Relaxed structures from a DFT study of C at the Σ13 (510)[001] symmetric tilt grain boundary in bcc Mo

They can include metastable forms and reference structures, such as a clean host or a free molecule. Learned potentials proposed many of the starting structures, and made any amorphous part.

A bicrystal and its third vector (CMo126), relaxed in r2SCAN:
127
Lattice="4.7262 8.0329 0.0004 -4.7262 8.0329 -0.0004 0.0024 -0.0001 26.4398" pbc="T T T"
Mo -3.15 6.822 0
Mo 0.002 6.826 0
Mo 3.154 6.822 0
Mo -3.149 9.971 0
Mo 0.002 9.974 0
Mo 3.152 9.971 0
Mo 0.002 3.775 1.272
Mo -1.574 11.809 1.27
Mo 1.577 11.809 1.27
Mo 0.002 0.574 1.607
Mo -1.573 8.61 1.607
Mo 1.577 8.61 1.607
Mo -1.573 5.627 2.193
Mo 1.577 5.627 2.193
Mo 0.002 13.659 2.201
Mo -3.149 10.489 2.98
Mo 0.002 10.487 2.98
Mo 3.152 10.489 2.981
Mo -3.149 7.408 3.458
Mo 0.002 7.406 3.46
Mo 3.152 7.408 3.459
Mo 0.002 4.344 4.177
Mo -1.574 12.378 4.174
Mo 1.577 12.378 4.174
Mo 0.002 1.223 4.741
Mo -1.574 9.257 4.743
Mo 1.577 9.257 4.743
Mo -1.574 6.18 5.332
Mo 1.577 6.18 5.332
Mo 0.002 14.212 5.336
Mo -1.574 3.084 5.994
Mo 1.577 3.084 5.995
Mo 0.002 11.118 5.996
Mo -3.149 8.029 6.599
Mo 0.002 8.03 6.6
Mo 3.152 8.029 6.6
Mo 0.002 4.943 7.212
Mo -1.573 12.978 7.211
Mo 1.576 12.978 7.211
Mo 0.002 1.842 7.856
Mo -1.574 9.881 7.864
Mo 1.577 9.882 7.864
Mo -1.573 6.803 8.456
Mo 1.577 6.803 8.456
Mo 0.002 14.835 8.458
Mo -1.578 3.686 9.035
Mo 1.581 3.686 9.035
Mo 0.002 11.72 9.031
Mo -3.143 8.645 9.736
Mo 0.002 8.65 9.739
Mo 3.146 8.645 9.737
Mo -3.153 5.575 10.233
Mo 0.002 5.571 10.228
Mo 3.157 5.576 10.233
Mo 0.001 2.384 10.953
Mo -1.569 10.44 10.989
Mo 1.571 10.441 10.991
Mo -1.573 7.45 11.593
Mo 1.578 7.451 11.594
Mo 0.002 15.492 11.592
Mo -1.548 4.239 11.96
Mo 1.55 4.239 11.959
Mo -0.002 12.295 11.952
C 0.004 2.916 13.22
Mo -3.138 6.12 13.22
Mo 3.146 6.12 13.221
Mo 0.004 6.154 13.22
Mo 0.004 9.253 13.22
Mo -3.17 9.365 13.219
Mo 3.177 9.365 13.22
Mo -1.543 4.239 14.481
Mo 1.555 4.239 14.48
Mo 0.01 12.295 14.488
Mo -1.57 7.451 14.846
Mo 1.581 7.45 14.847
Mo 0.005 15.492 14.849
Mo -1.564 10.441 15.45
Mo 0.006 2.384 15.487
Mo 1.577 10.44 15.451
Mo -3.149 5.576 16.208
Mo 0.006 5.571 16.213
Mo 3.161 5.575 16.208
Mo -3.138 8.645 16.703
Mo 0.006 8.65 16.701
Mo 3.15 8.645 16.704
Mo -1.573 3.686 17.405
Mo 1.585 3.686 17.405
Mo 0.006 11.719 17.409
Mo -1.569 6.803 17.984
Mo 1.581 6.803 17.984
Mo 0.006 14.835 17.982
Mo 0.006 1.842 18.585
Mo -1.57 9.881 18.576
Mo 1.581 9.881 18.576
Mo 0.006 4.943 19.228
Mo -1.569 12.978 19.23
Mo 1.581 12.978 19.23
Mo -3.145 8.029 19.84
Mo 0.006 8.03 19.84
Mo 3.156 8.029 19.841
Mo -1.569 3.084 20.445
Mo 1.581 3.084 20.446
Mo 0.006 11.117 20.445
Mo -1.569 6.18 21.108
Mo 1.581 6.18 21.108
Mo 0.006 14.212 21.104
Mo 0.006 1.223 21.699
Mo -1.569 9.256 21.697
Mo 1.581 9.256 21.697
Mo 0.006 4.344 22.264
Mo -1.569 12.378 22.266
Mo 1.581 12.378 22.266
Mo -3.145 7.408 22.982
Mo 0.006 7.406 22.98
Mo 3.157 7.407 22.983
Mo -3.145 10.489 23.459
Mo 0.006 10.487 23.46
Mo 3.157 10.489 23.46
Mo -1.569 5.627 24.247
Mo 1.581 5.627 24.247
Mo 0.006 13.659 24.24
Mo 0.006 0.574 24.834
Mo -1.569 8.61 24.833
Mo 1.581 8.61 24.833
Mo 0.006 3.775 25.168
Mo -1.569 11.809 25.17
Mo 1.581 11.809 25.17

A bicrystal and its third vector (CMo42), relaxed in r2SCAN:
43
Lattice="3.1508 0 -0.0002 -1.5754 8.0329 0.0001 -0.0018 -0.0001 26.4844" pbc="T T T"
Mo 1.576 1.943 0
Mo 0.001 6.827 -0.001
Mo -0.001 3.777 1.268
Mo 0 0.579 1.606
Mo 1.574 5.629 2.19
Mo 1.575 2.456 2.981
Mo 0 7.408 3.453
Mo 0 4.348 4.17
Mo 0 1.225 4.737
Mo 1.575 6.18 5.328
Mo 1.575 3.088 5.996
Mo 0 8.029 6.591
Mo -0.001 4.945 7.206
Mo 0 1.846 7.85
Mo 1.575 6.799 8.444
Mo 1.575 3.688 9.051
Mo 1.575 0.602 9.714
Mo 0 5.576 10.225
Mo -0.001 2.383 10.951
Mo 1.575 7.457 11.581
Mo 1.574 4.247 11.999
Mo 1.576 1.427 13.241
C 0 2.949 13.242
Mo -0.001 6.2 13.243
Mo 1.573 4.244 14.486
Mo 1.574 7.457 14.905
Mo -0.002 2.384 15.535
Mo -0.002 5.577 16.261
Mo 1.573 0.603 16.771
Mo 1.573 3.689 17.434
Mo 1.573 6.799 18.042
Mo -0.002 1.847 18.635
Mo -0.002 4.945 19.279
Mo -0.002 8.029 19.894
Mo 1.573 3.089 20.488
Mo 1.573 6.181 21.157
Mo -0.002 1.226 21.748
Mo -0.002 4.348 22.315
Mo -0.002 7.408 23.032
Mo 1.573 2.457 23.504
Mo 1.574 5.629 24.296
Mo -0.003 0.58 24.879
Mo -0.001 3.776 25.217
